Relaxed surfaces of Ti2Pd5Tc (Pmmm)

Miller indices refer to the conventional cell with roughly a = 3.9 Å, b = 3.9 Å, c = 7.8 Å. A slab's termination, or an adsorbate's site, needn't be the most stable one. Unless it was free, the lattice is the bulk crystal's, which may come from another functional.

A (001) slab (10 Pd, 2 Tc and 4 Ti atoms, net moment 0.4 μB), relaxed in r2SCAN with the first 8 atoms held:
16
Lattice="3.8776 0 0 0 3.9579 0 0 0 28.141" pbc="T T F"
Tc 1.939 0 11.192
Pd 0 1.979 11.192
Ti 0 0 13.033
Pd 1.939 1.979 13.107
Pd 1.939 0 15.034
Pd 0 1.979 15.034
Ti 0 0 17.034
Pd 1.939 1.979 16.96
Pd 1.939 0 7.437
Pd 0 1.979 7.41
Ti 0 0 9.289
Pd 1.939 1.979 9.275
Tc 1.939 0 18.934
Pd 0 1.979 18.885
Ti 0 0 20.561
Pd 1.939 1.979 20.805

A (112) slab (50 Pd, 10 Tc and 20 Ti atoms), relaxed in r2SCAN:
80
Lattice="5.5409 0 0 -0.227 18.945 0 0 0 23.7802" pbc="T T F"
Pd 2.817 1.53 7.377
Pd 1.398 3.932 7.407
Pd 4.213 3.9 7.422
Pd -0.013 6.282 7.38
Pd 1.373 8.639 7.368
Pd 2.703 11.002 7.377
Pd 1.284 13.404 7.407
Pd 4.099 13.373 7.422
Pd -0.127 15.755 7.38
Pd 1.259 18.112 7.368
Tc 4.122 8.672 7.466
Tc 4.008 18.145 7.466
Ti 5.493 1.436 7.572
Ti 2.723 6.341 7.586
Ti 5.38 10.908 7.572
Ti 2.609 15.814 7.586
Ti 2.757 9.368 9.472
Ti 2.643 18.841 9.472
Pd 1.409 2.309 9.632
Ti 0.022 4.735 9.614
Tc 1.374 7.019 9.59
Pd 1.295 11.782 9.632
Ti -0.092 14.207 9.614
Tc 1.26 16.492 9.59
Pd 4.18 2.303 9.676
Pd 2.792 4.664 9.656
Pd 4.134 7.044 9.664
Pd -0.02 9.398 9.682
Pd 4.067 11.776 9.676
Pd 2.679 14.136 9.656
Pd 4.021 16.516 9.664
Pd -0.133 18.871 9.682
Ti 0.008 7.724 11.835
Ti -0.105 17.197 11.835
Pd 1.47 0.687 11.89
Pd 4.241 0.687 11.89
Pd 0.071 3.057 11.905
Ti 2.819 3.121 11.945
Pd 1.414 5.423 11.89
Tc 4.184 5.423 11.89
Pd 2.756 7.789 11.875
Pd 1.357 10.159 11.89
Pd 4.127 10.159 11.89
Pd -0.042 12.529 11.905
Ti 2.705 12.594 11.945
Pd 1.3 14.895 11.89
Tc 4.071 14.895 11.89
Pd 2.643 17.261 11.875
Pd 2.847 1.447 14.098
Pd 4.234 3.802 14.116
Pd 0.035 6.182 14.125
Pd 1.418 8.536 14.148
Pd 4.188 8.542 14.104
Pd 2.734 10.92 14.098
Pd 4.12 13.274 14.116
Pd -0.079 15.654 14.125
Pd 1.305 18.009 14.148
Pd 4.075 18.015 14.104
Tc 1.453 3.827 14.19
Ti 2.805 6.111 14.166
Tc 1.34 13.299 14.19
Ti 2.692 15.583 14.166
Ti 0.07 1.477 14.308
Ti -0.043 10.95 14.308
Ti 0.105 4.504 16.194
Ti 2.875 9.41 16.208
Ti -0.009 13.977 16.194
Ti 2.761 18.882 16.208
Tc 4.246 2.173 16.314
Tc 4.133 11.646 16.314
Pd 1.455 2.206 16.412
Pd 2.841 4.563 16.401
Pd 1.429 6.914 16.373
Pd 4.155 6.945 16.359
Pd 0.01 9.316 16.403
Pd 1.341 11.679 16.412
Pd 2.727 14.036 16.401
Pd 1.316 16.386 16.373
Pd 4.042 16.418 16.359
Pd -0.103 18.789 16.403

A (010) slab (30 Pd, 6 Tc and 12 Ti atoms), relaxed in r2SCAN with the first 16 atoms held:
48
Lattice="3.8776 0 0 0 15.3675 0 0 0 24.5948" pbc="T T F"
Tc 1.939 0 11.308
Ti 0 1.841 11.308
Pd 1.939 3.842 11.308
Ti 0 5.842 11.308
Tc 1.939 7.684 11.308
Ti 0 9.525 11.308
Pd 1.939 11.526 11.308
Ti 0 13.526 11.308
Pd 0 0 13.287
Pd 1.939 1.915 13.287
Pd 0 3.842 13.287
Pd 1.939 5.768 13.287
Pd 0 7.684 13.287
Pd 1.939 9.599 13.287
Pd 0 11.526 13.287
Pd 1.939 13.452 13.287
Tc 1.939 0 7.297
Pd 1.939 3.842 7.313
Tc 1.939 7.684 7.297
Pd 1.939 11.526 7.313
Ti 0 1.767 7.459
Ti 0 5.916 7.459
Ti 0 9.451 7.459
Ti 0 13.6 7.459
Pd 1.939 1.927 9.312
Pd 0 3.842 9.281
Pd 1.939 5.757 9.312
Pd 1.939 9.61 9.312
Pd 0 11.526 9.281
Pd 1.939 13.441 9.312
Pd 0 0 9.368
Pd 0 7.684 9.368
Pd 1.939 3.842 15.24
Pd 1.939 11.526 15.24
Tc 1.939 0 15.271
Ti 0 1.88 15.283
Ti 0 5.804 15.283
Tc 1.939 7.684 15.271
Ti 0 9.564 15.283
Ti 0 13.487 15.283
Pd 0 0 17.137
Pd 1.939 1.917 17.141
Pd 0 3.842 17.136
Pd 1.939 5.767 17.141
Pd 0 7.684 17.137
Pd 1.939 9.601 17.141
Pd 0 11.526 17.136
Pd 1.939 13.45 17.141

A (111) slab (40 Pd, 8 Tc and 16 Ti atoms), relaxed in r2SCAN:
64
Lattice="5.5409 0 0 -0.1135 16.3355 0 0 0 25.1229" pbc="T T F"
Pd 1.551 6.711 7.433
Tc 4.202 6.869 7.545
Pd 0.02 4.488 7.986
Pd 2.814 12.635 8.055
Ti 2.75 4.48 8.236
Ti 5.432 12.716 8.306
Pd 1.471 10.36 8.624
Pd 4.212 10.355 8.596
Pd 1.466 2.231 8.659
Pd 4.288 2.195 8.685
Pd 0.117 8.118 9.331
Ti 2.819 8.08 9.328
Pd 2.792 16.245 9.289
Ti -0.088 16.17 9.45
Tc 1.48 5.799 9.922
Pd 1.432 14.02 9.905
Tc 4.228 14.022 9.883
Pd 4.232 5.834 9.989
Ti 2.854 11.738 10.527
Ti 0.125 3.621 10.56
Pd 0.096 11.685 10.602
Pd 2.898 3.52 10.662
Pd 1.498 1.246 11.229
Pd 4.239 9.423 11.245
Pd 4.269 1.241 11.286
Pd 1.467 9.459 11.309
Ti 2.848 15.254 11.811
Ti 0.094 7.068 11.877
Pd 2.839 7.154 11.909
Pd 0.087 15.306 11.943
Tc 1.489 13.021 12.531
Pd 1.512 4.887 12.57
Tc 4.279 4.907 12.592
Pd 4.256 13.041 12.553
Pd 0.14 2.622 13.18
Pd 2.929 10.774 13.214
Ti 0.133 10.86 13.246
Ti 2.919 2.674 13.312
Pd 1.612 0.351 13.837
Pd 4.301 8.469 13.814
Pd 4.383 0.346 13.894
Pd 1.529 8.505 13.878
Pd 0.131 6.243 14.521
Pd 2.87 14.408 14.461
Ti 2.914 6.19 14.596
Ti 0.101 14.307 14.563
Pd 1.536 12.094 15.134
Tc 1.54 3.905 15.24
Pd 4.336 3.908 15.218
Tc 4.288 12.129 15.201
Ti 0.315 1.758 15.673
Pd 2.976 1.683 15.834
Pd 0.111 9.81 15.792
Ti 2.949 9.848 15.796
Pd 1.479 15.733 16.438
Pd 1.555 7.573 16.527
Pd 4.297 7.568 16.499
Pd 4.302 15.697 16.464
Ti 0.335 5.212 16.817
Ti 3.017 13.448 16.887
Pd 2.954 5.293 17.068
Pd 0.207 13.44 17.137
Tc 1.566 11.06 17.578
Pd 4.217 11.217 17.69
